Relaxed point defects in SrSn2O3 (Pcca)

Each is one defect in a periodic cell, named by the atoms that it adds and removes. Nearby atoms may have rearranged, and its site needn't be the most stable one. Unless it was free, the lattice is the bulk crystal's, which may come from another functional.

Sn in place of one O atom (O23Sn17Sr8, charge +3, atomic moments summing to 0.6 μB), loosely relaxed in r2SCAN+rVV10:
48
Lattice="5.6861 9.6403 0 5.6861 -9.6403 0 5.6861 0 -9.831" pbc="T T T"
O 8.923 1.653 -9.356
O 14.625 1.632 -9.295
O 11.002 -1.51 -9.248
O 10.991 8.129 -9.179
Sn 9.323 -2.686 -9.014
Sn 10.641 -6.987 -8.793
Sn 10.579 2.823 -8.774
Sn 9.344 6.833 -8.845
Sr 7.23 0 -8.521
Sr 12.857 0.063 -8.427
O 8.555 -1.781 -7.368
O 14.175 -1.703 -7.278
O 11.282 1.522 -7.262
Sr 4.294 -0.236 -6.05
Sr 10.04 -0.232 -6.052
Sn 7.791 -3.03 -5.773
Sn 12.102 2.624 -5.674
Sn 7.784 6.677 -5.73
Sn 6.573 2.804 -5.63
O 8.114 -8.28 -5.422
O 8.143 1.451 -5.426
O 6.114 -1.817 -5.304
O 11.809 -1.805 -5.251
O 5.337 1.499 -4.552
O 8.938 -1.819 -4.415
O 8.993 7.894 -4.37
O 10.955 1.367 -4.299
Sn 9.252 -6.962 -4.139
Sn 9.334 2.622 -3.981
Sn 10.623 -2.968 -3.87
Sn 4.956 -2.887 -3.858
Sr 7.195 -0.157 -3.711
Sr 12.842 -0.183 -3.592
O 2.849 1.567 -2.478
O 5.731 -1.593 -2.363
O 8.464 1.516 -2.407
O 11.337 -1.691 -2.327
Sr 9.992 -0.007 -1.163
Sr 4.349 0.12 -1.186
Sn 4.524 -4.841 -1.019
Sn 7.765 -6.871 -0.924
Sn 7.743 2.743 -0.869
Sn 6.518 -2.63 -0.757
Sn 6.432 6.86 -0.725
O 2.456 -1.496 -0.421
O 8.17 -1.542 -0.375
O 6.128 -8.103 -0.299
O 6.105 1.649 -0.336

Sn in place of one O atom (O23Sn17Sr8, charge +1, atomic moments summing to 0.5 μB), loosely relaxed in r2SCAN+rVV10:
48
Lattice="5.6861 9.6403 0 5.6861 -9.6403 0 5.6861 0 -9.831" pbc="T T T"
O 11.003 -1.668 -9.291
O 8.944 1.514 -9.284
O 14.612 1.485 -9.267
O 10.988 8.023 -9.232
Sn 9.317 -2.845 -8.853
Sn 10.664 -7.053 -8.808
Sn 10.595 2.735 -8.838
Sn 9.328 6.787 -8.841
Sr 7.156 -0.075 -8.482
Sr 12.79 -0.07 -8.484
O 14.228 -1.661 -7.285
O 8.579 -1.638 -7.273
O 11.356 1.526 -7.284
Sr 4.268 -0.072 -6.085
Sr 9.986 -0.077 -6.019
Sn 7.8 -2.86 -5.729
Sn 12.118 2.717 -5.716
Sn 6.544 2.864 -5.677
Sn 7.797 6.775 -5.712
O 8.12 -8.148 -5.355
O 6.123 -1.611 -5.389
O 8.119 1.521 -5.402
O 11.806 -1.674 -5.3
O 5.311 1.573 -4.51
O 8.988 8.025 -4.383
O 8.955 -1.666 -4.33
O 10.97 1.509 -4.321
Sn 9.275 -6.907 -4.021
Sn 4.972 -2.841 -3.99
Sn 10.634 -2.875 -3.929
Sn 9.325 2.74 -3.921
Sr 7.126 -0.053 -3.682
Sr 12.813 -0.081 -3.609
O 11.41 -1.683 -2.357
O 5.74 -1.632 -2.41
O 2.891 1.527 -2.422
O 8.501 1.51 -2.395
Sn 4.494 -5.047 -1.196
Sr 4.28 -0.061 -1.151
Sr 9.977 -0.085 -1.168
Sn 6.498 -2.777 -0.838
Sn 7.775 2.65 -0.797
Sn 2.089 2.69 -0.844
Sn 6.476 6.794 -0.768
O 6.154 -8.218 -0.351
O 8.159 -1.637 -0.387
O 6.09 1.531 -0.388
O 2.449 -1.608 -0.33

Sn in place of one O atom (O23Sn17Sr8, charge -1, atomic moments summing to 0.5 μB), loosely relaxed in r2SCAN+rVV10:
48
Lattice="5.6861 9.6403 0 5.6861 -9.6403 0 5.6861 0 -9.831" pbc="T T T"
O 14.664 1.675 -9.419
O 10.96 8.009 -9.362
O 10.988 -1.463 -9.276
O 8.809 1.55 -9.271
Sn 14.912 -2.753 -9.013
Sn 10.679 -6.851 -8.867
Sn 9.349 -2.797 -8.918
Sr 7.083 -0.059 -8.551
Sr 12.887 0.199 -8.645
Sn 10.056 3.027 -8.335
O 14.158 -1.556 -7.432
O 11.368 1.562 -7.386
O 8.507 -1.672 -7.348
O 5.667 1.465 -7.325
Sr 10.01 -0.128 -6.174
Sr 4.294 -0.121 -6.084
Sn 7.769 6.759 -5.904
Sn 7.777 -2.883 -5.77
Sn 6.459 2.66 -5.779
Sn 12.235 2.68 -5.783
O 8.133 1.408 -5.456
O 8.161 -8.237 -5.432
O 11.774 -1.738 -5.396
O 6.108 -1.694 -5.321
O 11.024 1.449 -4.475
O 8.923 7.889 -4.468
O 8.957 -1.689 -4.413
O 5.3 1.437 -4.422
Sn 9.36 2.708 -4.21
Sn 10.617 -2.928 -4.004
Sn 9.356 -6.945 -3.945
Sn 4.931 -2.867 -3.938
Sr 12.81 -0.143 -3.734
Sr 7.159 -0.047 -3.645
O 8.679 1.576 -2.569
O 2.742 1.456 -2.459
O 11.385 -1.721 -2.435
O 5.609 -1.548 -2.402
Sr 10.014 0.014 -1.262
Sn 5.568 3.331 -1.202
Sr 4.193 0.043 -1.127
Sn 8.408 3.159 -1.131
Sn 7.722 -6.904 -0.925
Sn 6.424 -2.703 -0.829
Sn 6.486 6.792 -0.839
O 2.48 -1.601 -0.454
O 8.102 -1.458 -0.535
O 6.081 -8.121 -0.415

Sn in place of one Sr atom (O24Sn17Sr7, charge +2), loosely relaxed in r2SCAN+rVV10:
48
Lattice="5.6861 9.6403 0 5.6861 -9.6403 0 5.6861 0 -9.831" pbc="T T T"
O 10.92 -1.506 -9.307
O 8.735 1.368 -9.289
O 14.663 1.511 -9.311
O 11.164 8.277 -9.29
Sn 10.685 -7.026 -8.936
Sn 9.213 -2.613 -8.938
Sn 7.106 0.003 -8.915
Sn 10.491 2.739 -8.861
Sn 9.406 6.906 -8.863
Sr 12.793 0.002 -8.489
O 8.195 -1.175 -7.593
O 6.016 1.176 -7.591
O 14.235 -1.641 -7.327
O 11.35 1.643 -7.326
Sr 9.917 0.056 -6.151
Sr 4.299 -0.062 -6.149
Sn 7.646 -2.689 -5.973
Sn 6.567 2.684 -5.967
Sn 12.13 2.807 -5.731
Sn 7.769 6.832 -5.734
O 8.128 -8.071 -5.422
O 11.771 -1.574 -5.422
O 6.017 -1.632 -5.324
O 8.196 1.623 -5.325
O 8.873 -1.606 -4.596
O 5.339 1.598 -4.591
O 10.963 1.595 -4.37
O 8.938 8.038 -4.37
Sn 9.34 -6.849 -4.122
Sn 10.56 -2.792 -4.119
Sn 4.912 -2.826 -3.918
Sn 9.3 2.818 -3.922
Sr 7.107 -0.004 -3.726
Sr 12.793 -0.005 -3.682
O 11.286 -1.612 -2.485
O 2.925 1.61 -2.489
O 5.764 -1.609 -2.387
O 8.446 1.605 -2.39
Sr 4.356 0.039 -1.278
Sr 9.855 -0.037 -1.279
Sn 7.788 -6.918 -0.937
Sn 6.424 6.915 -0.933
Sn 6.464 -2.786 -0.785
Sn 7.748 2.788 -0.79
O 6.193 -8.329 -0.488
O 2.33 -1.31 -0.488
O 8.166 -1.606 -0.363
O 6.046 1.61 -0.361

Sn in place of one Sr atom (O24Sn17Sr7, charge +1, atomic moments summing to 0.8 μB), loosely relaxed in r2SCAN+rVV10:
48
Lattice="5.6861 9.6403 0 5.6861 -9.6403 0 5.6861 0 -9.831" pbc="T T T"
O 10.943 -1.553 -9.336
O 8.823 1.459 -9.32
O 14.642 1.559 -9.34
O 11.073 8.187 -9.317
Sn 10.649 -6.924 -8.97
Sn 9.252 -2.716 -8.969
Sn 10.54 2.753 -8.895
Sn 9.358 6.891 -8.893
Sn 7.107 0.001 -8.771
Sr 12.793 0.003 -8.544
O 8.386 -1.457 -7.493
O 5.827 1.455 -7.494
O 14.23 -1.607 -7.349
O 11.351 1.609 -7.35
Sr 4.314 -0.041 -6.159
Sr 9.9 0.037 -6.16
Sn 7.715 -2.76 -5.879
Sn 6.498 2.759 -5.88
Sn 12.126 2.786 -5.768
Sn 7.771 6.85 -5.77
O 8.128 -8.071 -5.425
O 6.06 -1.626 -5.352
O 11.77 -1.571 -5.422
O 8.152 1.622 -5.353
O 8.907 -1.597 -4.511
O 5.308 1.593 -4.513
O 10.959 1.586 -4.398
O 8.939 8.049 -4.4
Sn 9.308 -6.857 -4.086
Sn 10.592 -2.791 -4.084
Sn 4.921 -2.808 -3.968
Sn 9.291 2.803 -3.969
Sr 7.106 -0.003 -3.716
Sr 12.794 -0.001 -3.697
O 11.326 -1.601 -2.478
O 2.887 1.598 -2.478
O 5.73 -1.599 -2.421
O 8.48 1.595 -2.423
Sr 4.319 0.023 -1.258
Sr 9.893 -0.023 -1.258
Sn 7.775 -6.907 -0.912
Sn 6.434 6.908 -0.907
Sn 6.464 -2.786 -0.84
Sn 7.747 2.786 -0.844
O 6.179 -8.275 -0.452
O 2.348 -1.369 -0.45
O 8.149 -1.594 -0.413
O 6.062 1.595 -0.414
